Relaxed surfaces of Sc4Zn (I4/mmm)

Miller indices refer to the conventional cell with roughly a = 3.2 Å, c = 20.5 Å. A slab's termination, or an adsorbate's site, needn't be the most stable one. Unless it was free, the lattice is the bulk crystal's, which may come from another functional.

A (001) slab (8 Sc and 2 Zn atoms), relaxed in PBEsol with the first 5 atoms held:
10
Lattice="3.2266 0 0 0 3.2266 0 0 0 33.2689" pbc="T T F"
Sc 0 0 12.039
Zn 1.613 1.613 13.752
Sc 0 0 15.466
Sc 1.613 1.613 17.803
Sc 0 0 20.055
Sc 0 0 7.611
Sc 1.613 1.613 9.71
Sc 1.613 1.613 22.4
Zn 0 0 24.128
Sc 1.613 1.613 25.715

A (110) slab (24 Sc and 6 Zn atoms), relaxed in PBEsol:
30
Lattice="4.5631 0 0 -2.2816 10.3532 0 0 0 26.3079" pbc="T T F"
Zn 0 0 7.548
Sc 2.282 1.66 7.549
Sc 0 8.693 7.549
Sc 0 4.021 7.576
Sc 2.282 6.332 7.576
Sc 0 1.755 9.73
Sc 2.282 4.037 9.659
Sc 0 6.316 9.659
Sc 2.282 8.599 9.73
Zn 2.282 0 9.792
Zn 0 0 12.024
Sc 2.282 1.742 12.036
Sc 0 4.064 12.012
Sc 2.282 6.289 12.012
Sc 0 8.611 12.036
Zn 2.282 0 14.284
Sc 0 1.742 14.272
Sc 2.282 4.064 14.296
Sc 0 6.289 14.296
Sc 2.282 8.611 14.272
Zn 0 0 16.516
Sc 2.282 1.755 16.578
Sc 0 4.037 16.649
Sc 2.282 6.316 16.649
Sc 0 8.599 16.578
Sc 2.282 4.021 18.732
Sc 0 6.332 18.732
Zn 2.282 0 18.76
Sc 0 1.66 18.759
Sc 2.282 8.693 18.759

A (105) slab (24 Sc and 6 Zn atoms), relaxed in PBEsol:
30
Lattice="3.2266 0 0 -1.6133 13.1247 0 0 0 28.0657" pbc="T T F"
Sc 0 9.51 7.489
Sc 1.613 12.342 7.683
Sc 1.613 2.044 7.787
Zn 1.613 7.216 7.807
Sc 0 4.875 7.994
Sc 0 7.538 10.059
Sc 1.613 10.343 10.054
Sc 1.613 0.014 10.237
Zn 1.613 5.182 10.271
Sc 0 2.824 10.387
Sc 0 5.58 12.594
Zn 1.613 3.217 12.736
Sc 1.613 8.387 12.723
Sc 0 11.154 12.765
Sc 0 0.882 12.984
Sc 0 3.553 15.082
Zn 1.613 1.219 15.33
Sc 1.613 6.406 15.3
Sc 0 9.173 15.343
Sc 1.613 11.98 15.471
Sc 0 1.611 17.679
Sc 1.613 4.422 17.828
Zn 0 12.378 17.794
Sc 0 7.217 18.011
Sc 1.613 10.022 18.007
Sc 1.613 12.685 20.071
Sc 1.613 2.391 20.278
Zn 0 10.344 20.258
Sc 0 5.217 20.383
Sc 1.613 8.05 20.577

A (103) slab (40 Sc and 10 Zn atoms), relaxed in PBEsol:
50
Lattice="3.2266 0 0 0 22.8573 0 0 0 29.515" pbc="T T F"
Zn 0 0.651 7.701
Sc 0 9.237 8.376
Sc 1.613 20.871 8.426
Sc 1.613 6.487 8.654
Sc 0 18.023 8.729
Sc 0 3.469 9.076
Sc 1.613 15.16 9.182
Sc 0 12.233 9.701
Sc 1.613 0.803 9.855
Zn 1.613 10.028 10.495
Zn 0 21.419 10.649
Sc 0 7.728 11.046
Sc 1.613 19.19 11.145
Sc 1.613 4.951 11.401
Sc 0 16.455 11.52
Sc 1.613 13.723 11.973
Sc 0 2.308 12.056
Sc 0 11.022 12.622
Sc 1.613 22.415 12.741
Zn 1.613 8.731 13.225
Zn 0 20.145 13.338
Sc 0 6.472 13.94
Sc 1.613 17.899 14.068
Sc 1.613 3.65 14.415
Sc 0 15.069 14.453
Sc 0 0.946 15.1
Sc 1.613 12.384 15.062
Sc 0 9.554 15.447
Sc 1.613 20.982 15.575
Zn 1.613 7.309 16.177
Zn 0 18.723 16.29
Sc 0 5.038 16.774
Sc 1.613 16.432 16.893
Sc 1.613 2.288 17.459
Sc 0 13.731 17.542
Sc 1.613 10.998 17.995
Sc 0 22.502 18.114
Sc 0 8.264 18.37
Sc 1.613 19.726 18.469
Zn 1.613 6.035 18.866
Zn 0 17.426 19.02
Sc 0 3.794 19.66
Sc 1.613 15.22 19.814
Sc 0 12.294 20.333
Sc 1.613 1.127 20.439
Sc 1.613 9.43 20.786
Sc 0 20.966 20.861
Sc 0 6.583 21.089
Sc 1.613 18.217 21.139
Zn 1.613 3.945 21.814
